Relaxed structures: P63/mmc Be(0001) on P-3c1 Mg4Nb2O9(0001)

16 cells of Be(0001) on 3 of Mg4Nb2O9(0001), with [2-1-10] along [1-100]; the film is strained by −1.6% and −1.6% in the plane and +0.1% along its normal. The learned potential PET-MAD placed the film on the substrate, for up to three pairs of terminations. DFT then relaxed up to 6 Å on each side of the interface, with the rest of the substrate held and the rest of the film rigid, and the same atoms of each slab alone.

The interface (Be96Mg36Nb18O81), relaxed in r2SCAN+rVV10:
231
Lattice="0 8.899 0 -7.7067 -4.4495 0 0 0 44.8" pbc="T T F"
Mg -5.14 2.964 6.881
Mg -0.002 2.964 6.881
Mg -2.571 7.414 6.881
O -5.865 -1.524 7.23
O -3.459 0.128 7.229
O -6.092 1.386 7.226
O -0.954 1.386 7.226
O -3.296 2.925 7.23
O -6.028 4.578 7.229
O -0.89 4.578 7.229
O -3.523 5.835 7.226
O -0.728 7.375 7.23
Nb -5.139 -0.003 8.044
Nb -2.571 4.447 8.044
Nb -0.002 8.896 8.044
Mg -2.57 1.481 8.615
Mg -5.139 5.93 8.615
Mg -0.001 5.93 8.615
O -6.963 -3.145 9.542
O -4.383 -1.299 9.545
O -6.643 -0.008 9.543
O -1.505 -0.008 9.543
O -4.394 1.305 9.542
O -6.952 3.15 9.545
O -1.814 3.15 9.545
O -4.074 4.442 9.543
O -1.825 5.754 9.542
Mg -2.57 -1.484 10.409
Mg -5.139 2.966 10.409
Mg -0.001 2.966 10.409
Nb -5.138 0 11.052
Nb 0 0 11.052
Nb -2.569 4.449 11.052
O -6.107 -1.422 11.863
O -3.422 -0.128 11.863
O -5.885 1.55 11.863
O -0.747 1.55 11.863
O -3.538 3.028 11.863
O -5.991 4.321 11.863
O -0.853 4.321 11.863
O -3.316 5.999 11.863
O -0.969 7.477 11.863
Mg -5.138 -2.966 12.812
Mg -2.569 1.483 12.812
Mg 0 5.933 12.812
Mg -2.569 -1.483 13.268
Mg -5.138 2.966 13.268
Mg 0 2.966 13.268
O -6.738 -3.028 14.217
O -4.391 -1.55 14.217
O -6.853 0.128 14.217
O -1.716 0.128 14.217
O -4.169 1.422 14.217
O -6.96 2.9 14.217
O -1.822 2.9 14.217
O -4.285 4.578 14.217
O -1.6 5.871 14.217
Nb -5.138 0 15.016
Nb 0 0 15.016
Nb -2.569 4.449 15.016
Mg -5.138 -2.966 15.708
Mg -2.569 1.483 15.708
Mg 0 5.933 15.708
O -5.883 -1.291 16.525
O -3.647 0 16.525
O -5.883 1.291 16.525
O -0.746 1.291 16.525
O -3.314 3.158 16.525
O -6.216 4.449 16.525
O -1.078 4.449 16.525
O -3.314 5.741 16.525
O -0.746 7.608 16.525
Mg -2.569 -1.483 17.342
Mg -5.138 2.966 17.342
Mg 0 2.966 17.342
Nb -5.138 0 18.033
Nb 0 0 18.033
Nb -2.569 4.449 18.033
O -6.96 -2.9 18.833
O -4.169 -1.422 18.833
O -6.853 -0.128 18.833
O -1.716 -0.128 18.833
O -4.391 1.55 18.833
O -6.738 3.028 18.833
O -1.6 3.028 18.833
O -4.285 4.321 18.833
O -1.822 5.999 18.833
Mg -5.138 -2.966 19.782
Mg -2.569 1.483 19.782
Mg 0 5.933 19.782
Mg -2.569 -1.483 20.238
Mg -5.138 2.966 20.238
Mg 0 2.966 20.238
O -5.885 -1.55 21.186
O -3.422 0.128 21.186
O -6.107 1.422 21.186
O -0.969 1.422 21.186
O -3.316 2.9 21.186
O -5.991 4.578 21.186
O -0.853 4.578 21.186
O -3.538 5.871 21.186
O -0.747 7.349 21.186
Nb -7.706 -4.449 21.994
Nb -5.138 -0.001 21.994
Nb -2.569 4.451 21.994
Mg -5.138 -2.966 22.655
Mg -2.569 1.483 22.654
Mg 0 5.933 22.654
O -6.958 -3.145 23.499
O -4.381 -1.3 23.498
O -6.644 -0.003 23.497
O -1.508 -0.004 23.503
O -4.387 1.307 23.503
O -6.951 3.148 23.498
O -1.814 3.145 23.503
O -4.075 4.443 23.499
O -1.817 5.752 23.499
Mg -7.706 -1.485 24.452
Mg -5.14 2.969 24.453
Mg -2.571 7.413 24.451
Nb -5.141 0.007 24.984
Nb -2.567 4.446 24.985
Nb -0.004 8.895 24.986
O -6.085 -1.39 25.802
O -3.467 -0.124 25.824
O -5.878 1.516 25.816
O -0.733 1.508 25.823
O -3.515 3.062 25.828
O -6.029 4.332 25.81
O -0.893 4.326 25.823
O -3.302 5.964 25.8
O -0.941 7.502 25.817
Mg -5.137 -2.961 26.269
Mg -2.571 1.482 26.3
Mg -0.002 5.929 26.31
Be -3.931 -0.893 28.796
Be -0.078 1.335 28.788
Be -5.861 2.434 28.815
Be -3.921 3.556 28.77
Be -0.08 3.568 28.805
Be -5.856 4.667 28.839
Be -1.991 6.894 28.833
Be -0.083 7.998 28.85
Be -5.854 -2.006 28.893
Be -5.858 0.23 28.872
Be -2.005 0.235 28.92
Be -3.913 1.331 28.921
Be -2.009 2.436 28.936
Be -1.993 4.669 28.855
Be -3.929 5.784 28.892
Be -0.074 5.784 29.001
Be -6.498 -3.127 30.73
Be -4.578 -2.017 30.742
Be -6.499 -0.906 30.727
Be -2.651 -0.897 30.72
Be -4.571 0.211 30.728
Be -0.723 0.209 30.731
Be -4.577 2.434 30.722
Be -0.725 2.432 30.725
Be -6.502 3.549 30.72
Be -2.651 3.545 30.731
Be -4.579 4.664 30.728
Be -0.722 4.663 30.742
Be -2.655 5.772 30.729
Be -6.501 1.322 30.755
Be -2.648 1.325 30.771
Be -0.723 6.888 30.753
Be -3.922 -0.882 32.545
Be -3.921 3.569 32.548
Be -0.069 3.568 32.546
Be -5.85 -1.997 32.565
Be -5.848 0.23 32.56
Be -1.994 0.235 32.567
Be -3.92 1.347 32.566
Be -0.068 1.344 32.55
Be -5.849 2.458 32.55
Be -1.996 2.456 32.566
Be -5.848 4.683 32.558
Be -1.996 4.68 32.553
Be -3.925 5.79 32.566
Be -0.069 5.793 32.577
Be -1.996 6.905 32.553
Be -0.067 8.019 32.555
Be -6.495 -3.114 34.368
Be -4.569 -2.002 34.368
Be -6.495 -0.889 34.368
Be -2.642 -0.889 34.368
Be -4.569 0.223 34.368
Be -0.716 0.223 34.368
Be -6.495 1.336 34.368
Be -2.642 1.336 34.368
Be -4.569 2.448 34.368
Be -0.716 2.448 34.368
Be -6.495 3.56 34.368
Be -2.642 3.56 34.368
Be -4.569 4.673 34.368
Be -0.716 4.673 34.368
Be -2.642 5.785 34.368
Be -0.716 6.897 34.368
Be -5.855 -2.002 36.154
Be -3.928 -0.89 36.154
Be -5.855 0.223 36.154
Be -2.002 0.223 36.154
Be -3.928 1.335 36.154
Be -0.075 1.335 36.154
Be -5.855 2.447 36.154
Be -2.002 2.447 36.154
Be -3.928 3.56 36.154
Be -0.075 3.56 36.154
Be -5.855 4.672 36.154
Be -2.002 4.672 36.154
Be -3.928 5.784 36.154
Be -0.075 5.785 36.154
Be -2.002 6.897 36.154
Be -0.075 8.009 36.154
Be -6.495 -3.114 37.991
Be -4.568 -2.002 37.991
Be -6.495 -0.889 37.991
Be -2.642 -0.89 37.991
Be -4.568 0.223 37.991
Be -0.715 0.223 37.991
Be -6.495 1.335 37.991
Be -2.642 1.335 37.991
Be -4.568 2.448 37.991
Be -0.715 2.448 37.991
Be -6.495 3.56 37.991
Be -2.642 3.56 37.991
Be -4.568 4.672 37.991
Be -0.715 4.672 37.991
Be -2.642 5.785 37.991
Be -0.715 6.897 37.991

The strained slab of P63/mmc Be(0001) alone (Be96), relaxed in r2SCAN+rVV10:
96
Lattice="0 8.899 0 -7.7067 -4.4495 0 0 0 22.4" pbc="T T F"
Be -5.849 -2.001 6.582
Be -3.923 -0.888 6.582
Be -5.849 0.224 6.582
Be -1.996 0.224 6.582
Be -3.923 1.337 6.582
Be -0.069 1.337 6.582
Be -5.85 2.449 6.582
Be -1.996 2.449 6.582
Be -3.923 3.561 6.582
Be -0.069 3.561 6.582
Be -5.85 4.674 6.582
Be -1.996 4.674 6.582
Be -3.923 5.786 6.582
Be -0.069 5.786 6.582
Be -1.996 6.899 6.582
Be -0.069 8.011 6.582
Be -6.504 -3.13 8.454
Be -4.577 -2.018 8.454
Be -6.504 -0.906 8.454
Be -2.65 -0.906 8.454
Be -4.577 0.207 8.454
Be -0.724 0.207 8.454
Be -6.504 1.319 8.454
Be -2.65 1.319 8.454
Be -4.577 2.431 8.454
Be -0.724 2.432 8.454
Be -6.504 3.544 8.454
Be -2.65 3.544 8.454
Be -4.577 4.656 8.454
Be -0.724 4.656 8.454
Be -2.65 5.769 8.454
Be -0.724 6.881 8.454
Be -5.85 -1.994 10.279
Be -3.923 -0.882 10.279
Be -5.85 0.23 10.279
Be -1.996 0.23 10.279
Be -3.923 1.343 10.279
Be -0.07 1.343 10.279
Be -5.85 2.455 10.279
Be -1.996 2.455 10.279
Be -3.923 3.567 10.279
Be -0.07 3.567 10.279
Be -5.85 4.68 10.279
Be -1.996 4.68 10.279
Be -3.923 5.792 10.279
Be -0.07 5.792 10.279
Be -1.996 6.905 10.279
Be -0.07 8.017 10.279
Be -6.501 -3.119 12.088
Be -4.574 -2.007 12.088
Be -6.501 -0.894 12.088
Be -2.647 -0.894 12.088
Be -4.574 0.218 12.088
Be -0.721 0.218 12.088
Be -6.501 1.33 12.088
Be -2.647 1.33 12.088
Be -4.574 2.443 12.088
Be -0.721 2.443 12.088
Be -6.501 3.555 12.088
Be -2.647 3.555 12.088
Be -4.574 4.668 12.088
Be -0.721 4.668 12.088
Be -2.647 5.78 12.088
Be -0.721 6.892 12.088
Be -5.86 -2.007 13.874
Be -3.934 -0.895 13.874
Be -5.86 0.217 13.874
Be -2.007 0.217 13.874
Be -3.934 1.33 13.874
Be -0.08 1.33 13.874
Be -5.86 2.442 13.874
Be -2.007 2.442 13.874
Be -3.934 3.554 13.874
Be -0.08 3.555 13.874
Be -5.86 4.667 13.874
Be -2.007 4.667 13.874
Be -3.934 5.779 13.874
Be -0.08 5.779 13.874
Be -2.007 6.892 13.874
Be -0.08 8.004 13.874
Be -6.5 -3.119 15.711
Be -4.574 -2.007 15.711
Be -6.5 -0.895 15.711
Be -2.647 -0.895 15.711
Be -4.574 0.218 15.711
Be -0.72 0.218 15.711
Be -6.5 1.33 15.711
Be -2.647 1.33 15.711
Be -4.574 2.442 15.711
Be -0.72 2.442 15.711
Be -6.5 3.555 15.711
Be -2.647 3.555 15.711
Be -4.574 4.667 15.711
Be -0.72 4.667 15.711
Be -2.647 5.779 15.711
Be -0.72 6.892 15.711
